Relaxed surfaces of ScLuCoSbI2 (R3m)

Miller indices refer to the conventional cell with roughly a = 4.3 Å, c = 31.0 Å. A slab's termination, or an adsorbate's site, needn't be the most stable one. Unless it was free, the lattice is the bulk crystal's, which may come from another functional.

A (0001) slab (2 Co, 4 I, 2 Lu, 2 Sb and 2 Sc atoms), relaxed in r2SCAN+rVV10 with the first 4 atoms held:
12
Lattice="4.3302 0 0 -2.1651 3.75 0 0 0 32.4722" pbc="T T F"
Sc 0 0 12.831
I 2.165 1.25 14.549
I 0 2.5 17.923
Lu 0 0 19.731
I 0 0 7.599
Lu 2.165 1.25 9.424
Co 0 0 10.533
Sb 0 2.5 11.148
Co 0 2.5 20.838
Sb 2.165 1.25 21.455
Sc 0 2.5 23.137
I 0 0 24.852

A (11-20) slab (6 Co, 12 I, 6 Lu, 6 Sb and 6 Sc atoms), relaxed in r2SCAN+rVV10:
36
Lattice="7.5001 0 0 2.5 10.3027 0 0 0 26.0654" pbc="T T F"
I 7.355 1.825 7.28
Sb 2.489 5.155 7.465
I 5.272 8.341 7.464
Lu 4.963 3.574 7.687
Co 7.499 4.498 7.794
Sc 7.635 6.769 8.011
Sc 3.733 6.833 9.623
I 3.727 1.615 9.676
Lu 1.217 3.413 9.724
Co 3.739 4.529 9.788
Sb 6.207 5.144 9.878
I 8.822 8.613 9.942
I 7.477 1.591 11.915
Sb 2.467 5.115 11.939
I 4.994 8.505 11.886
Lu 4.954 3.365 11.955
Co 7.473 4.47 11.965
Sc 7.503 6.799 12.022
Sc 3.753 6.799 14.043
Lu 1.204 3.365 14.11
Co 3.723 4.47 14.101
Sb 6.217 5.115 14.126
I 3.727 1.591 14.15
I 8.744 8.505 14.179
I 5.072 8.613 16.124
Sb 2.457 5.144 16.188
Lu 4.967 3.413 16.342
Co 7.489 4.529 16.277
I 7.477 1.615 16.39
Sc 7.483 6.833 16.443
Sc 3.885 6.769 18.055
Co 3.749 4.498 18.271
Lu 1.213 3.574 18.378
Sb 6.239 5.155 18.6
I 9.022 8.341 18.601
I 3.605 1.825 18.785

A (1 0 -1 13) slab (6 Co, 12 I, 6 Lu, 6 Sb and 6 Sc atoms), relaxed in r2SCAN+rVV10 with the first 19 atoms held:
36
Lattice="4.3302 0 0 -2.1651 19.2409 0 0 0 31.8016" pbc="T T F"
I 0 0.351 13.644
Co 0 12.163 13.689
Sb 2.165 13.55 13.835
Sc 2.165 16.56 13.757
Lu 2.165 10.515 13.953
I 2.165 7.435 14.142
I 2.165 3.518 15.652
Co 2.165 15.33 15.697
Sc 2.165 0.486 15.765
Sb 0 16.717 15.843
Lu 0 13.682 15.961
I 0 10.603 16.15
I 0 6.685 17.66
Co 0 18.497 17.705
Sc 0 3.653 17.773
Sb 0 0.644 17.851
Lu 2.165 16.849 17.969
I 2.165 13.77 18.158
Co 0 2.423 19.713
I 0 8.425 8.361
I 2.165 13.032 9.595
Sc 2.165 9.911 9.825
Lu 0 7.49 11.498
I 0 16.401 11.622
Sc 0 13.368 11.724
Co 2.165 8.943 11.799
Sb 0 10.399 11.866
Sc 2.165 6.736 19.774
Sb 2.165 3.788 19.91
Lu 2.165 0.762 19.986
I 0 16.914 20.165
Co 2.165 5.614 21.745
Sb 0 6.876 21.77
Lu 0 3.898 22.126
I 0 0.794 22.166
I 2.165 4.036 24.178

A (0 1 -1 11) slab (5 Co, 10 I, 5 Lu, 5 Sb and 5 Sc atoms), relaxed in r2SCAN+rVV10 with the first 15 atoms held:
30
Lattice="4.3302 0 0 2.1651 17.1817 0 0 0 29.0305" pbc="T T F"
I 2.165 12.146 12.117
Co 4.33 16.894 12.201
I 2.165 6.122 12.416
Lu 4.33 14.231 12.815
Sb 2.165 16.265 13.446
Sc 2.165 1.09 14.039
I 4.33 9.145 14.366
Co 2.165 13.893 14.449
I 4.33 3.121 14.665
Lu 2.165 11.23 15.064
Sb 4.33 13.264 15.694
Sc 2.165 15.271 16.287
I 2.165 6.144 16.615
Co 4.33 10.892 16.698
I 2.165 0.12 16.913
I 4.33 1.47 7.679
Lu 2.165 3.606 8.812
I 4.33 15.221 9.838
Co 4.33 2.865 10.086
Lu 4.33 0.136 10.55
Sb 2.165 2.113 11.314
Sc 4.33 4.202 11.922
Lu 4.33 8.109 17.259
Sb 2.165 10.235 17.911
Sc 4.33 12.278 18.529
Co 2.165 7.905 19.026
I 2.165 14.299 19.146
Sb 4.33 7.48 20.191
Sc 2.165 9.421 20.721
I 4.33 11.46 21.448
